Relaxed structures: Pm-3m SrZrO3(100) on P63/mmc AgAlO2(10-10)

4 cells of SrZrO3(100) on 2 of AgAlO2(10-10), with [011] along [1-210]; the film is strained by +4.4% and −2.0% in the plane and −0.2% along its normal. The learned potential PET-MAD placed the film on the substrate, for up to three pairs of terminations. DFT then relaxed up to 6 Å on each side of the interface, with the rest of the substrate held and the rest of the film rigid, and the same atoms of each slab alone.

The interface (32 Ag, 32 Al, 124 O, 20 Sr and 20 Zr atoms), relaxed in r2SCAN+rVV10:
228
Lattice="5.7384 0 0 0 12.2236 0 0 0 53.76" pbc="T T F"
Ag 0.002 3.053 6.965
Ag 2.872 3.053 6.965
O 2.868 0.948 7.146
O 5.737 0.948 7.146
O 2.867 5.158 7.146
O 5.737 5.158 7.146
Al 1.434 0.211 7.982
Al 4.303 0.211 7.982
Al 1.434 5.895 7.982
Al 4.303 5.895 7.982
O 2.868 7.041 8.684
O 5.737 7.041 8.684
Ag 0.001 9.167 8.686
Ag 2.87 9.167 8.686
O 2.868 11.29 8.686
O 5.737 11.29 8.686
Ag 1.435 3.055 9.562
Ag 4.304 3.055 9.562
O 1.435 0.957 9.671
O 4.304 0.957 9.671
O 1.434 5.152 9.671
O 4.303 5.152 9.671
Al 0 6.134 10.435
Al 2.869 6.134 10.435
Al 0 12.2 10.435
Al 2.869 12.2 10.435
Ag 1.436 9.167 11.222
Ag 4.305 9.167 11.222
O 1.435 7.079 11.251
O 4.304 7.079 11.251
O 1.434 11.254 11.251
O 4.303 11.254 11.251
O 0 0.942 12.092
O 2.869 0.942 12.092
Ag 0.001 3.056 12.068
Ag 2.87 3.056 12.068
O 0 5.169 12.092
O 2.869 5.169 12.092
Al 1.435 0 12.913
Al 4.304 0 12.913
Al 1.435 6.112 12.913
Al 4.304 6.112 12.913
O 0 7.065 13.741
O 2.869 7.065 13.741
Ag 0 9.168 13.741
Ag 2.869 9.168 13.741
O 0 11.27 13.741
O 2.869 11.27 13.741
O 1.435 0.954 14.57
O 4.304 0.954 14.57
Ag 1.435 3.056 14.57
Ag 4.304 3.056 14.57
O 1.435 5.158 14.57
O 4.304 5.158 14.57
Al 0 0 15.398
Al 2.869 0 15.398
Al 0 6.112 15.398
Al 2.869 6.112 15.398
O 1.435 7.065 16.226
O 4.304 7.065 16.226
Ag 1.435 9.168 16.226
Ag 4.304 9.168 16.226
O 1.435 11.27 16.226
O 4.304 11.27 16.226
O 0 0.954 17.054
O 2.869 0.954 17.054
Ag 0 3.056 17.054
Ag 2.869 3.056 17.054
O 0 5.158 17.054
O 2.869 5.158 17.054
Al 1.435 0 17.883
Al 4.304 0 17.883
Al 1.435 6.112 17.883
Al 4.304 6.112 17.883
O 0 7.065 18.711
O 2.869 7.065 18.711
Ag 0 9.168 18.711
Ag 2.869 9.168 18.711
O 0 11.27 18.711
O 2.869 11.27 18.711
O 1.435 0.954 19.539
O 4.304 0.954 19.539
Ag 1.435 3.056 19.539
Ag 4.304 3.056 19.539
O 1.435 5.158 19.539
O 4.304 5.158 19.539
Al 0 0 20.367
Al 2.869 0 20.367
Al 0 6.112 20.367
Al 2.869 6.112 20.367
O 1.434 7.068 21.182
O 4.304 7.075 21.178
Ag 1.435 9.167 21.236
Ag 4.304 9.179 21.232
O 1.435 11.27 21.219
O 4.305 11.288 21.218
O 0.019 0.969 22.015
O 2.852 0.969 22.015
O 2.874 5.173 22.028
O 5.731 5.173 22.028
Ag 0.001 3.072 22.078
Ag 2.869 3.072 22.08
Al 1.436 0.037 22.849
Al 4.305 0.077 22.838
Al 1.433 6.117 22.825
Al 4.303 6.131 22.824
O 2.869 7.122 23.609
O 5.734 7.122 23.611
O 2.884 11.328 23.717
O 5.727 11.331 23.721
Ag 2.886 9.225 23.784
Ag 5.72 9.226 23.782
O 4.305 1.079 24.413
O 1.434 5.182 24.498
O 1.438 1.036 24.592
Ag 1.433 3.122 24.648
Ag 4.306 3.144 24.64
O 4.302 5.229 24.56
Al 0.015 0.044 25.32
Al 2.86 0.037 25.314
Al 2.874 6.31 25.257
Al 5.729 6.31 25.262
O 1.434 6.919 26.123
O 4.3 7.075 26.136
Ag 1.428 9.047 26.197
O 1.439 11.405 26.21
O 4.305 12.041 26.411
Ag 4.303 9.749 26.536
O 5.738 2.786 27.877
O 2.855 2.789 28.146
O 2.872 8.998 28.22
O 5.727 9.023 28.218
Zr 4.277 7.283 28.309
Zr 4.316 1.32 28.38
Zr 1.393 4.251 28.375
Zr 1.442 10.697 28.454
O 2.849 5.82 28.613
O 5.715 5.827 28.582
O 0.021 12.06 28.871
O 2.888 12.051 28.884
Sr 1.401 7.53 30.152
O 4.416 1.788 30.32
O 1.313 3.942 30.299
Sr 4.257 4.359 30.309
O 4.334 7.672 30.308
Sr 4.306 10.34 30.268
Sr 1.413 1.357 30.385
O 1.451 10.1 30.366
O 2.593 6.13 32.24
O 2.617 0.049 32.297
O 5.45 5.591 32.316
O 5.489 11.751 32.277
Zr 4.316 1.328 32.376
Zr 1.42 4.347 32.396
Zr 4.305 7.434 32.368
Zr 1.441 10.447 32.383
O 0.305 2.528 32.539
O 3.151 3.134 32.451
O 0.297 8.632 32.476
O 3.184 9.239 32.481
Sr 1.427 1.3 34.42
O 4.296 1.3 34.42
O 1.427 4.356 34.42
Sr 4.296 4.356 34.42
Sr 1.427 7.412 34.42
O 4.296 7.412 34.42
O 1.427 10.468 34.42
Sr 4.296 10.468 34.42
Zr 4.296 1.3 36.485
O 2.862 2.828 36.485
O 5.731 2.828 36.485
Zr 1.427 4.356 36.485
O 2.862 5.884 36.485
O 5.731 5.884 36.485
Zr 4.296 7.412 36.485
O 2.862 8.94 36.485
O 5.731 8.94 36.485
Zr 1.427 10.468 36.485
O 2.862 11.996 36.485
O 5.731 11.996 36.485
Sr 1.427 1.3 38.55
O 4.296 1.3 38.55
O 1.427 4.356 38.55
Sr 4.296 4.356 38.55
Sr 1.427 7.412 38.55
O 4.296 7.412 38.55
O 1.427 10.468 38.55
Sr 4.296 10.468 38.55
Zr 4.296 1.3 40.616
O 2.862 2.828 40.616
O 5.731 2.828 40.616
Zr 1.427 4.356 40.616
O 2.862 5.884 40.616
O 5.731 5.884 40.616
Zr 4.296 7.412 40.616
O 2.862 8.94 40.616
O 5.731 8.94 40.616
Zr 1.427 10.468 40.616
O 2.862 11.996 40.616
O 5.731 11.996 40.616
Sr 1.462 1.577 42.621
Sr 4.332 4.633 42.621
Sr 1.462 7.689 42.621
Sr 4.332 10.745 42.621
O 4.265 1.144 42.668
O 1.396 4.199 42.668
O 4.265 7.255 42.668
O 1.396 10.311 42.668
O 0.081 2.702 44.69
O 2.855 2.749 44.719
O 2.95 5.758 44.69
O 5.724 5.805 44.719
O 0.081 8.814 44.69
O 2.855 8.861 44.719
O 2.95 11.87 44.69
O 5.724 11.917 44.719
Zr 4.337 1.332 44.763
Zr 1.468 4.388 44.763
Zr 4.337 7.444 44.763
Zr 1.468 10.499 44.763
Sr 1.546 1.615 46.532
Sr 4.415 4.67 46.532
Sr 1.546 7.726 46.532
Sr 4.415 10.782 46.532
O 4.168 1.043 46.778
O 1.299 4.099 46.778
O 4.168 7.155 46.778
O 1.299 10.211 46.778

The strained slab of Pm-3m SrZrO3(100) alone (60 O, 20 Sr and 20 Zr atoms), relaxed in r2SCAN+rVV10:
100
Lattice="5.7384 0 0 0 12.2236 0 0 0 32" pbc="T T F"
O 5.724 2.843 6.7
O 5.724 8.954 6.708
Zr 4.324 1.32 6.907
O 2.855 2.808 6.942
Zr 1.413 4.344 6.91
O 0.021 5.898 6.939
Zr 4.322 7.431 6.906
O 2.855 8.918 6.934
Zr 1.414 10.457 6.908
O 0.021 12.009 6.94
O 2.89 5.862 7.08
O 2.891 11.975 7.078
Sr 1.427 1.375 8.72
Sr 4.309 4.324 8.718
Sr 1.427 7.487 8.712
Sr 4.309 10.436 8.718
O 4.479 1.482 8.844
O 1.27 4.144 8.846
O 4.473 7.593 8.845
O 1.28 10.257 8.845
O 2.573 0.068 10.794
O 2.571 6.179 10.795
Zr 4.319 1.31 10.91
O 3.176 3.138 10.892
Zr 1.426 4.351 10.911
O 5.427 5.577 10.899
Zr 4.318 7.421 10.91
O 3.178 9.251 10.896
Zr 1.426 10.461 10.911
O 5.429 11.688 10.896
O 0.321 2.508 11.011
O 0.321 8.62 11.008
Sr 1.433 1.3 12.941
O 4.302 1.3 12.941
O 1.433 4.356 12.941
Sr 4.302 4.356 12.941
Sr 1.433 7.412 12.941
O 4.302 7.412 12.941
O 1.433 10.468 12.941
Sr 4.302 10.468 12.941
Zr 4.302 1.3 15.006
O 2.868 2.828 15.006
O 5.737 2.828 15.006
Zr 1.433 4.356 15.006
O 2.868 5.884 15.006
O 5.737 5.884 15.006
Zr 4.302 7.412 15.006
O 2.868 8.94 15.006
O 5.737 8.94 15.006
Zr 1.433 10.468 15.006
O 2.868 11.996 15.006
O 5.737 11.996 15.006
Sr 1.433 1.3 17.071
O 4.302 1.3 17.071
O 1.433 4.356 17.071
Sr 4.302 4.356 17.071
Sr 1.433 7.412 17.071
O 4.302 7.412 17.071
O 1.433 10.468 17.071
Sr 4.302 10.468 17.071
Zr 4.302 1.3 19.137
O 2.868 2.828 19.137
O 5.737 2.828 19.137
Zr 1.433 4.356 19.137
O 2.868 5.884 19.137
O 5.737 5.884 19.137
Zr 4.302 7.412 19.137
O 2.868 8.94 19.137
O 5.737 8.94 19.137
Zr 1.433 10.468 19.137
O 2.868 11.996 19.137
O 5.737 11.996 19.137
Sr 1.468 1.577 21.142
Sr 4.338 4.633 21.142
Sr 1.468 7.689 21.142
Sr 4.338 10.745 21.142
O 4.271 1.143 21.189
O 1.402 4.199 21.189
O 4.271 7.255 21.189
O 1.402 10.311 21.189
O 0.087 2.702 23.211
O 2.861 2.749 23.241
O 2.956 5.758 23.211
O 5.73 5.805 23.241
O 0.087 8.814 23.211
O 2.861 8.861 23.241
O 2.956 11.87 23.211
O 5.73 11.917 23.241
Zr 4.343 1.332 23.284
Zr 1.474 4.388 23.284
Zr 4.343 7.443 23.284
Zr 1.474 10.499 23.284
Sr 1.552 1.614 25.053
Sr 4.421 4.67 25.053
Sr 1.552 7.726 25.053
Sr 4.421 10.782 25.053
O 4.174 1.043 25.299
O 1.305 4.099 25.299
O 4.174 7.155 25.299
O 1.305 10.211 25.299

The interface (32 Ag, 32 Al, 124 O, 20 Sr and 20 Zr atoms), relaxed in r2SCAN+rVV10:
228
Lattice="5.7384 0 0 0 12.2236 0 0 0 53.76" pbc="T T F"
Ag 0.002 3.053 7.051
Ag 2.872 3.053 7.051
O 2.868 0.948 7.232
O 5.737 0.948 7.232
O 2.867 5.158 7.232
O 5.737 5.158 7.232
Al 1.434 0.211 8.069
Al 4.303 0.211 8.069
Al 1.434 5.895 8.069
Al 4.303 5.895 8.069
O 2.868 7.041 8.771
O 5.737 7.041 8.771
Ag 0.001 9.167 8.773
Ag 2.87 9.167 8.773
O 2.868 11.29 8.772
O 5.737 11.29 8.772
Ag 1.435 3.055 9.649
Ag 4.304 3.055 9.649
O 1.435 0.957 9.758
O 4.304 0.957 9.758
O 1.434 5.152 9.758
O 4.303 5.152 9.758
Al 0 6.134 10.521
Al 2.869 6.134 10.521
Al 0 12.2 10.522
Al 2.869 12.2 10.522
O 1.435 7.079 11.337
O 4.304 7.079 11.337
Ag 1.436 9.167 11.308
Ag 4.305 9.167 11.308
O 1.434 11.254 11.338
O 4.303 11.254 11.338
O 0 0.942 12.179
O 2.869 0.942 12.179
Ag 0.001 3.056 12.155
Ag 2.87 3.056 12.155
O 0 5.169 12.179
O 2.869 5.169 12.179
Al 1.435 0 13
Al 4.304 0 13
Al 1.435 6.112 13
Al 4.304 6.112 13
O 0 7.065 13.828
O 2.869 7.065 13.828
Ag 0 9.168 13.828
Ag 2.869 9.168 13.828
O 0 11.27 13.828
O 2.869 11.27 13.828
O 1.435 0.954 14.656
O 4.304 0.954 14.656
Ag 1.435 3.056 14.656
Ag 4.304 3.056 14.656
O 1.435 5.158 14.656
O 4.304 5.158 14.656
Al 0 0 15.485
Al 2.869 0 15.485
Al 0 6.112 15.485
Al 2.869 6.112 15.485
O 1.435 7.065 16.313
O 4.304 7.065 16.313
Ag 1.435 9.168 16.313
Ag 4.304 9.168 16.313
O 1.435 11.27 16.313
O 4.304 11.27 16.313
O 0 0.954 17.141
O 2.869 0.954 17.141
Ag 0 3.056 17.141
Ag 2.869 3.056 17.141
O 0 5.158 17.141
O 2.869 5.158 17.141
Al 1.435 0 17.969
Al 4.304 0 17.969
Al 1.435 6.112 17.969
Al 4.304 6.112 17.969
O 0 7.065 18.798
O 2.869 7.065 18.798
Ag 0 9.168 18.798
Ag 2.869 9.168 18.798
O 0 11.27 18.798
O 2.869 11.27 18.798
O 1.435 0.954 19.626
O 4.304 0.954 19.626
Ag 1.435 3.056 19.626
Ag 4.304 3.056 19.626
O 1.435 5.158 19.626
O 4.304 5.158 19.626
Al 0 0 20.454
Al 2.869 0 20.454
Al 0 6.112 20.454
Al 2.869 6.112 20.454
O 1.435 7.06 21.284
O 4.306 7.06 21.284
Ag 1.434 9.168 21.323
Ag 4.303 9.168 21.323
O 1.437 11.275 21.284
O 4.304 11.275 21.283
O 0.003 0.956 22.114
O 2.872 0.965 22.111
O 0.003 5.147 22.111
O 2.872 5.156 22.114
Ag 0.002 3.052 22.151
Ag 2.871 3.059 22.151
Al 1.439 0.024 22.926
Al 4.308 0.023 22.924
Al 1.438 6.088 22.925
Al 4.308 6.087 22.926
O 0.006 7.05 23.738
O 2.873 7.089 23.727
O 0.004 11.247 23.727
O 2.875 11.285 23.738
Ag 5.732 9.145 23.875
Ag 2.863 9.191 23.875
O 1.426 0.973 24.624
O 4.325 0.969 24.623
O 1.455 5.142 24.623
O 4.295 5.138 24.624
Ag 1.436 3.057 24.699
Ag 4.305 3.054 24.699
Al 0.01 6.178 25.374
Al 2.878 6.311 25.375
Al 0.009 12.024 25.375
Al 2.88 12.157 25.374
O 1.415 6.89 26.3
O 4.344 6.906 26.276
O 1.475 11.429 26.276
O 4.285 11.444 26.3
Ag 1.405 9.134 26.461
Ag 4.274 9.201 26.461
O 3.049 1.918 28.265
O 0.18 4.192 28.265
O 3.03 8.392 28.387
O 0.161 9.942 28.387
Sr 5.616 1.687 28.485
Sr 2.746 4.423 28.485
Sr 5.573 7.446 28.542
Sr 2.704 10.888 28.542
O 1.264 0.214 30.042
O 4.133 5.896 30.042
O 1.307 6.316 30.149
O 4.177 12.017 30.149
Zr 2.878 1.554 30.286
Zr 0.009 4.556 30.286
Zr 2.868 7.779 30.308
Zr 5.737 10.554 30.308
O 4.655 2.766 30.511
O 1.786 3.344 30.511
O 4.671 8.813 30.696
O 1.802 9.521 30.696
O 2.849 1.268 32.347
O 5.718 4.842 32.347
Sr 0.017 1.336 32.398
Sr 2.886 4.774 32.398
O 2.847 7.363 32.368
O 5.716 10.97 32.368
Sr 0.049 7.489 32.483
Sr 2.918 10.845 32.483
O 1.449 -0.001 34.42
O 4.318 -0.001 34.42
Zr 2.884 1.527 34.42
O 1.449 3.055 34.42
O 4.318 3.055 34.42
Zr 0.014 4.583 34.42
O 1.449 6.111 34.42
O 4.318 6.111 34.42
Zr 2.884 7.639 34.42
O 1.449 9.167 34.42
O 4.318 9.167 34.42
Zr 0.014 10.695 34.42
Sr 0.014 1.527 36.485
O 2.884 1.527 36.485
O 0.014 4.583 36.485
Sr 2.884 4.583 36.485
Sr 0.014 7.639 36.485
O 2.884 7.639 36.485
O 0.014 10.695 36.485
Sr 2.884 10.695 36.485
O 1.449 -0.001 38.55
O 4.318 -0.001 38.55
Zr 2.884 1.527 38.55
O 1.449 3.055 38.55
O 4.318 3.055 38.55
Zr 0.014 4.583 38.55
O 1.449 6.111 38.55
O 4.318 6.111 38.55
Zr 2.884 7.639 38.55
O 1.449 9.167 38.55
O 4.318 9.167 38.55
Zr 0.014 10.695 38.55
Sr 0.014 1.527 40.615
O 2.884 1.527 40.615
O 0.014 4.583 40.615
Sr 2.884 4.583 40.615
Sr 0.014 7.639 40.615
O 2.884 7.639 40.615
O 0.014 10.695 40.615
Sr 2.884 10.695 40.615
Zr 2.881 1.525 42.648
Zr 0.012 4.581 42.648
Zr 2.881 7.636 42.648
Zr 0.012 10.692 42.648
O 1.449 3.052 42.651
O 4.32 3.051 42.655
O 1.451 6.107 42.655
O 4.318 6.108 42.651
O 1.449 9.164 42.651
O 4.32 9.163 42.655
O 1.451 12.219 42.655
O 4.318 12.22 42.651
O 2.889 1.522 44.734
O 0.02 4.578 44.734
O 2.889 7.634 44.734
O 0.02 10.69 44.734
Sr 0.009 1.528 44.87
Sr 2.879 4.583 44.87
Sr 0.009 7.639 44.87
Sr 2.879 10.695 44.87
Zr 2.881 1.523 46.673
O 1.45 3.049 46.654
O 4.321 3.047 46.657
Zr 0.012 4.579 46.673
O 1.451 6.103 46.657
O 4.319 6.105 46.654
Zr 2.881 7.635 46.673
O 1.45 9.161 46.654
O 4.321 9.159 46.657
Zr 0.012 10.691 46.673
O 1.451 12.215 46.657
O 4.319 12.216 46.654

The strained slab of Pm-3m SrZrO3(100) alone (60 O, 20 Sr and 20 Zr atoms), relaxed in r2SCAN+rVV10:
100
Lattice="5.7384 0 0 0 12.2236 0 0 0 32" pbc="T T F"
O 3.323 1.307 6.822
O 5.391 4.375 6.823
O 3.323 7.419 6.822
O 5.391 10.489 6.824
Sr 5.713 1.898 7.004
Sr 3.003 4.943 7.003
Sr 5.713 8.011 7.004
Sr 3.003 11.055 7.004
O 1.193 0.307 8.615
O 1.772 3.352 8.59
O 1.192 6.418 8.614
O 1.772 9.463 8.59
Zr 2.94 1.6 8.793
Zr 0.034 4.666 8.797
Zr 2.94 7.711 8.793
Zr 0.033 10.778 8.797
O 4.661 2.752 9.068
O 4.04 5.802 9.082
O 4.66 8.864 9.068
O 4.041 11.914 9.083
Sr 0.1 1.445 10.949
O 2.704 1.641 10.868
Sr 2.887 4.431 10.939
O 0.278 4.627 10.866
Sr 0.1 7.556 10.948
O 2.704 7.752 10.868
Sr 2.886 10.542 10.939
O 0.279 10.738 10.866
Zr 2.929 1.525 12.927
O 1.494 3.053 12.927
O 4.364 3.053 12.927
Zr 0.06 4.581 12.927
O 1.494 6.109 12.927
O 4.364 6.109 12.927
Zr 2.929 7.637 12.927
O 1.494 9.165 12.927
O 4.364 9.165 12.927
Zr 0.06 10.693 12.927
O 1.494 12.221 12.927
O 4.364 12.221 12.927
Sr 0.06 1.525 14.992
O 2.929 1.525 14.992
O 0.06 4.581 14.992
Sr 2.929 4.581 14.992
Sr 0.06 7.637 14.992
O 2.929 7.637 14.992
O 0.06 10.693 14.992
Sr 2.929 10.693 14.992
Zr 2.929 1.525 17.058
O 1.494 3.053 17.058
O 4.364 3.053 17.058
Zr 0.06 4.581 17.058
O 1.494 6.109 17.058
O 4.364 6.109 17.058
Zr 2.929 7.637 17.058
O 1.494 9.165 17.058
O 4.364 9.165 17.058
Zr 0.06 10.693 17.058
O 1.494 12.221 17.058
O 4.364 12.221 17.058
Sr 0.06 1.525 19.123
O 2.929 1.525 19.123
O 0.06 4.581 19.123
Sr 2.929 4.581 19.123
Sr 0.06 7.637 19.123
O 2.929 7.637 19.123
O 0.06 10.693 19.123
Sr 2.929 10.693 19.123
Zr 2.927 1.523 21.155
O 4.366 3.049 21.162
O 1.494 3.05 21.159
Zr 0.058 4.579 21.155
O 1.497 6.105 21.162
O 4.364 6.106 21.159
Zr 2.927 7.635 21.155
O 1.494 9.162 21.159
O 4.366 9.161 21.162
Zr 0.058 10.691 21.155
O 1.497 12.217 21.162
O 4.364 12.218 21.159
O 2.935 1.52 23.242
O 0.066 4.576 23.242
O 2.935 7.632 23.242
O 0.066 10.688 23.242
Sr 0.055 1.526 23.377
Sr 2.924 4.582 23.377
Sr 0.055 7.638 23.377
Sr 2.924 10.694 23.377
Zr 2.926 1.522 25.181
O 1.495 3.047 25.161
O 4.366 3.046 25.165
Zr 0.057 4.578 25.181
O 1.497 6.101 25.165
O 4.365 6.103 25.161
Zr 2.926 7.633 25.181
O 1.495 9.159 25.161
O 4.366 9.157 25.165
Zr 0.057 10.689 25.181
O 1.497 12.213 25.165
O 4.365 12.215 25.161
